Relaxed structures from a DFT study of the step O-H* + O-HfCl3* → (O)2HfCl2* + HCl (earlier: HfCl4 binds at O-H and loses Cl as HCl) on amorphous SiO2 with 4.1 OH per nm²

They can include metastable forms, forms that only their symmetry keeps from distorting, and reference structures, such as a clean host or a free molecule. Many lattices were held, and may come from another functional. Learned potentials proposed many of the starting structures, and made any amorphous part.

A slab (3 Cl, 11 H, 1 Hf, 60 O and 29 Si atoms), relaxed in r2SCAN+rVV10 with the first 34 atoms held:
104
Lattice="12.0481 0 0 -0.1842 12.0409 0 0 0 23" pbc="T T F"
H 6.495 8.504 4.75
H 5.891 4.253 4.939
H 1.397 2.37 4.971
H 11.44 11.547 4.986
O 0.269 11.591 5.368
O 0.771 2.226 5.683
O 8.161 3.645 5.842
H 10.633 4.226 5.962
Si 6.606 3.958 6.186
Si 6.571 8.685 6.199
Si 0.771 0.764 6.404
O 7.192 10.182 6.494
H 2.94 4.14 6.634
Si 9.444 3.98 6.777
O 7.549 7.546 6.842
O 5.076 8.57 6.836
O 5.941 2.668 6.897
O 2.237 0.405 6.96
O 6.488 5.182 7.231
O 9.145 0.083 7.454
O 11.695 0.874 7.534
O 9.067 5.368 7.56
O 3.884 10.753 7.625
O 9.703 2.679 7.701
Si 7.654 6.183 7.718
Si 7.948 10.878 7.75
Si 3.326 0.06 8.097
Si 10.2 1.178 8.051
Si 4.285 9.267 8.062
O 8.806 9.659 8.397
O 2.968 8.441 8.585
O 6.863 11.426 8.851
O 5.329 9.28 9.312
O 2.308 11.819 9.435
Si 3.001 4.29 8.081
O 2.983 5.886 8.214
O 4.476 1.166 8.415
Si 5.364 2.524 8.427
O 4.379 3.755 8.737
O 1.8 3.565 8.899
O 7.308 6.434 9.278
Si 2.845 7.019 9.327
O 6.511 2.656 9.599
O 10.321 1.071 9.654
Si 9.218 9.484 9.959
O 1.411 6.793 10.051
O 10.718 9.972 10.213
O 11.735 3.229 10.32
O 4.144 7.021 10.317
Si 1.305 3.288 10.423
O 9.051 3.168 10.528
O 9.001 7.973 10.465
Si 7.103 11.474 10.458
Si 10.451 2.325 10.682
Si 7.642 7.118 10.691
Si 4.947 8.405 10.659
O 7.896 0.867 10.83
Si 7.611 2.447 10.781
O 8.222 10.392 10.848
Si 2.019 0.273 10.897
O 1.972 1.905 10.977
O 0.338 11.781 11.104
O 6.403 8.026 11.237
O 1.705 4.556 11.381
Si 1.176 6.096 11.506
Si 11.474 10.531 11.529
O 5.863 11.244 11.471
O 3.935 9.238 11.596
O 7.913 6.066 11.885
O 0.298 9.274 12.039
O 2.761 11.605 12.027
O 11.7 6.109 12.079
O 10.686 1.771 12.169
O 7.24 2.792 12.349
O 1.962 7.123 12.504
O 10.425 11.143 12.619
Si 3.346 10.25 12.717
Si 1.164 8.42 13.121
Si 5.937 11.24 13.123
Si 10.352 0.597 13.234
Si 8.185 6.494 13.44
H 7.645 4.349 13.521
H 8.033 10.559 13.5
O 6.22 0.721 13.633
O 8.77 0.779 13.551
Si 7.46 1.745 13.631
Si 11.229 6.508 13.604
O 9.697 7.014 13.559
O 2.269 9.469 13.649
O 7.128 10.262 13.657
O 4.563 10.646 13.688
H 7.123 8.445 13.958
O 7.118 7.479 14.089
O 0.089 7.765 14.143
O 7.967 5.005 14.175
O 11.272 0.698 14.544
O 11.413 5.176 14.499
O 7.517 2.643 14.94
H 11.081 1.374 15.206
H 11.235 5.253 15.444
Hf 8.189 4.045 16.145
Cl 9.145 6.179 16.652
Cl 10.064 2.808 16.841
Cl 6.507 3.994 17.719

A slab (2 Cl, 10 H, 1 Hf, 60 O and 29 Si atoms), relaxed in r2SCAN+rVV10 with the first 34 atoms held:
102
Lattice="12.0481 0 0 -0.1842 12.0409 0 0 0 23" pbc="T T F"
H 6.495 8.504 4.75
H 5.891 4.253 4.939
H 1.397 2.37 4.971
H 11.44 11.547 4.986
O 0.269 11.59 5.368
O 0.771 2.226 5.683
O 8.161 3.645 5.842
H 10.634 4.226 5.962
Si 6.606 3.958 6.186
Si 6.571 8.685 6.199
Si 0.771 0.764 6.404
O 7.192 10.182 6.494
H 2.94 4.14 6.634
Si 9.444 3.98 6.777
O 7.549 7.546 6.842
O 5.076 8.57 6.836
O 5.941 2.668 6.898
O 2.237 0.405 6.96
O 6.488 5.182 7.231
O 9.145 0.083 7.454
O 11.695 0.874 7.534
O 9.067 5.368 7.56
O 3.884 10.753 7.625
O 9.703 2.679 7.701
Si 7.654 6.183 7.718
Si 7.948 10.878 7.75
Si 3.326 0.06 8.096
Si 10.2 1.178 8.051
Si 4.285 9.267 8.062
O 8.806 9.659 8.397
O 2.968 8.441 8.585
O 6.863 11.426 8.851
O 5.329 9.28 9.312
O 2.308 11.819 9.435
Si 3.023 4.287 8.073
O 3.021 5.885 8.191
O 4.47 1.163 8.408
Si 5.362 2.513 8.412
O 4.392 3.751 8.743
O 1.82 3.556 8.879
O 7.333 6.403 9.293
Si 2.857 7.012 9.304
O 6.535 2.611 9.538
O 10.349 1.098 9.655
O 1.401 6.776 9.983
Si 9.182 9.49 9.971
O 11.754 3.273 10.284
O 4.136 7.016 10.315
O 10.647 10.055 10.281
Si 1.325 3.291 10.402
O 9.03 7.961 10.416
O 9.047 3.198 10.455
Si 7.088 11.494 10.46
Si 10.456 2.389 10.639
Si 7.627 2.447 10.719
Si 7.703 7.076 10.713
Si 4.977 8.379 10.66
O 7.953 0.866 10.822
Si 1.994 0.263 10.892
O 8.129 10.341 10.856
O 1.963 1.899 10.971
O 0.307 11.804 11.141
O 6.417 7.945 11.249
O 1.754 4.561 11.346
Si 1.177 6.09 11.438
O 5.821 11.356 11.463
O 4.002 9.22 11.633
Si 11.376 10.618 11.607
O 8.08 6.066 11.916
O 11.714 6.038 12.033
O 2.728 11.564 12.007
O 10.664 1.908 12.157
O 7.163 2.843 12.225
O 0.141 9.346 12.182
O 1.91 7.167 12.427
Si 3.337 10.229 12.714
O 10.323 11.309 12.66
Si 1.084 8.414 13.118
Si 5.88 11.373 13.115
Si 10.297 0.78 13.248
Si 8.438 6.598 13.429
O 8.542 8.2 13.477
H 7.782 8.805 13.494
O 6.166 0.854 13.63
O 8.738 1.055 13.646
Si 7.365 1.935 13.574
O 2.246 9.43 13.624
H 7.991 10.854 13.62
Si 11.458 6.194 13.659
O 7.11 10.464 13.67
O 4.526 10.722 13.684
O 9.883 6.046 13.901
O 0.067 7.635 14.131
Cl 4.163 4.568 14.392
O 7.319 5.989 14.432
O 11.264 0.886 14.536
O 0.103 4.977 14.48
H 1.02 5.078 14.75
O 7.228 2.948 14.819
H 11.377 1.745 14.95
Hf 6.329 4.593 15.27
Cl 6.34 4.876 17.575

A slab (2 Cl, 10 H, 1 Hf, 60 O and 29 Si atoms), relaxed in rev-vdW-DF2 with the first 34 atoms held:
102
Lattice="12.0481 0 0 -0.1842 12.0409 0 0 0 23" pbc="T T F"
H 6.495 8.504 4.75
H 5.891 4.253 4.939
H 1.397 2.37 4.971
H 11.44 11.547 4.986
O 0.269 11.59 5.368
O 0.771 2.226 5.683
O 8.161 3.645 5.842
H 10.634 4.226 5.962
Si 6.606 3.958 6.186
Si 6.571 8.685 6.199
Si 0.771 0.764 6.404
O 7.192 10.182 6.494
H 2.94 4.14 6.634
Si 9.444 3.98 6.777
O 7.549 7.546 6.842
O 5.076 8.57 6.836
O 5.941 2.668 6.898
O 2.237 0.405 6.96
O 6.488 5.182 7.231
O 9.145 0.083 7.454
O 11.695 0.874 7.534
O 9.067 5.368 7.56
O 3.884 10.753 7.625
O 9.703 2.679 7.701
Si 7.654 6.183 7.718
Si 7.948 10.878 7.75
Si 3.326 0.06 8.096
Si 10.2 1.178 8.051
Si 4.285 9.267 8.062
O 8.806 9.659 8.397
O 2.968 8.441 8.585
O 6.863 11.426 8.851
O 5.329 9.28 9.312
O 2.308 11.819 9.435
Si 3.005 4.282 8.075
O 2.948 5.89 8.183
O 4.474 1.168 8.429
Si 5.361 2.53 8.427
O 4.394 3.784 8.764
O 1.808 3.51 8.873
O 7.322 6.386 9.308
Si 2.832 7.013 9.321
O 6.537 2.634 9.56
O 10.353 1.099 9.671
O 1.371 6.806 10.029
Si 9.197 9.48 9.979
O 11.759 3.298 10.314
O 4.139 6.985 10.317
O 10.669 10.056 10.295
Si 1.34 3.284 10.423
O 9.06 7.935 10.421
O 9.046 3.229 10.48
Si 7.089 11.49 10.477
Si 10.457 2.399 10.664
Si 7.715 7.059 10.735
Si 4.978 8.365 10.669
Si 7.623 2.463 10.756
Si 2.016 0.253 10.918
O 7.956 0.871 10.857
O 8.136 10.327 10.877
O 1.99 1.897 11.014
O 0.322 11.795 11.192
O 6.426 7.944 11.278
O 1.802 4.563 11.36
Si 1.183 6.084 11.488
O 5.82 11.342 11.499
O 3.984 9.191 11.656
Si 11.377 10.604 11.655
O 8.091 6.05 11.956
O 2.767 11.566 12.041
O 11.716 5.995 12.104
O 10.667 1.924 12.196
O 0.116 9.308 12.244
O 7.154 2.865 12.271
O 1.928 7.15 12.496
O 10.319 11.305 12.715
Si 3.345 10.21 12.758
Si 1.079 8.392 13.195
Si 5.896 11.364 13.164
Si 10.308 0.793 13.301
Si 8.445 6.602 13.478
O 8.612 8.21 13.509
H 7.867 8.854 13.532
Si 7.355 1.953 13.634
O 6.15 0.859 13.686
O 8.738 1.064 13.72
Si 11.461 6.143 13.745
O 2.239 9.434 13.692
O 7.153 10.476 13.733
O 4.549 10.679 13.743
H 8.007 10.948 13.783
O 9.872 5.991 13.983
O 0.075 7.596 14.227
Cl 4.124 4.601 14.405
O 7.284 6.034 14.481
O 11.293 0.909 14.59
O 0.1 4.909 14.574
H 1.03 5.007 14.839
O 7.202 2.978 14.882
H 11.429 1.79 14.977
Hf 6.286 4.631 15.315
Cl 6.262 4.93 17.626

A slab (2 Cl, 10 H, 1 Hf, 60 O and 29 Si atoms), relaxed in PBEsol with the first 34 atoms held:
102
Lattice="12.0481 0 0 -0.1842 12.0409 0 0 0 23" pbc="T T F"
H 6.495 8.504 4.75
H 5.891 4.253 4.939
H 1.397 2.37 4.971
H 11.44 11.547 4.986
O 0.269 11.59 5.368
O 0.771 2.226 5.683
O 8.161 3.645 5.842
H 10.634 4.226 5.962
Si 6.606 3.958 6.186
Si 6.571 8.685 6.199
Si 0.771 0.764 6.404
O 7.192 10.182 6.494
H 2.94 4.14 6.634
Si 9.444 3.98 6.777
O 7.549 7.546 6.842
O 5.076 8.57 6.836
O 5.941 2.668 6.898
O 2.237 0.405 6.96
O 6.488 5.182 7.231
O 9.145 0.083 7.454
O 11.695 0.874 7.534
O 9.067 5.368 7.56
O 3.884 10.753 7.625
O 9.703 2.679 7.701
Si 7.654 6.183 7.718
Si 7.948 10.878 7.75
Si 3.326 0.06 8.096
Si 10.2 1.178 8.051
Si 4.285 9.267 8.062
O 8.806 9.659 8.397
O 2.968 8.441 8.585
O 6.863 11.426 8.851
O 5.329 9.28 9.312
O 2.308 11.819 9.435
Si 3.008 4.284 8.085
O 2.968 5.891 8.188
O 4.473 1.168 8.412
Si 5.362 2.527 8.424
O 4.394 3.775 8.765
O 1.805 3.535 8.89
O 7.334 6.392 9.306
Si 2.841 7.013 9.324
O 6.527 2.619 9.567
O 10.357 1.091 9.665
O 1.385 6.796 10.031
Si 9.191 9.483 9.977
O 11.754 3.283 10.33
O 4.137 6.995 10.326
O 10.667 10.044 10.286
Si 1.332 3.288 10.431
O 9.053 7.943 10.425
O 9.046 3.212 10.471
Si 7.091 11.483 10.474
Si 7.628 2.444 10.749
Si 10.452 2.382 10.663
Si 7.708 7.074 10.733
Si 4.972 8.374 10.663
O 7.965 0.859 10.84
Si 2.009 0.259 10.908
O 8.135 10.325 10.878
O 1.984 1.898 11.008
O 0.316 11.798 11.162
O 6.418 7.952 11.265
O 1.788 4.558 11.376
Si 1.193 6.086 11.492
O 5.823 11.345 11.495
Si 11.393 10.596 11.629
O 3.992 9.206 11.652
O 8.07 6.072 11.961
O 2.752 11.57 12.031
O 11.727 6.019 12.101
O 10.648 1.897 12.191
O 0.159 9.312 12.197
O 7.174 2.839 12.268
O 1.947 7.148 12.494
Si 3.344 10.223 12.744
O 10.348 11.274 12.706
Si 1.1 8.402 13.168
Si 5.888 11.371 13.155
Si 10.308 0.753 13.284
Si 8.42 6.624 13.479
O 8.53 8.227 13.541
Si 7.377 1.922 13.618
H 7.802 8.897 13.551
O 6.148 0.86 13.686
O 8.73 0.985 13.69
Si 11.461 6.196 13.732
O 2.252 9.439 13.679
O 7.139 10.484 13.732
O 4.536 10.703 13.732
H 7.965 11.001 13.823
O 9.874 6.063 13.956
O 0.084 7.641 14.207
O 7.319 5.98 14.5
O 11.272 0.882 14.581
O 0.084 4.977 14.588
O 7.301 2.929 14.882
H 11.385 1.763 14.974
H 0.97 5.134 14.952
Cl 4.307 4.616 15.503
Hf 6.632 4.585 15.601
Cl 7.397 4.827 17.774
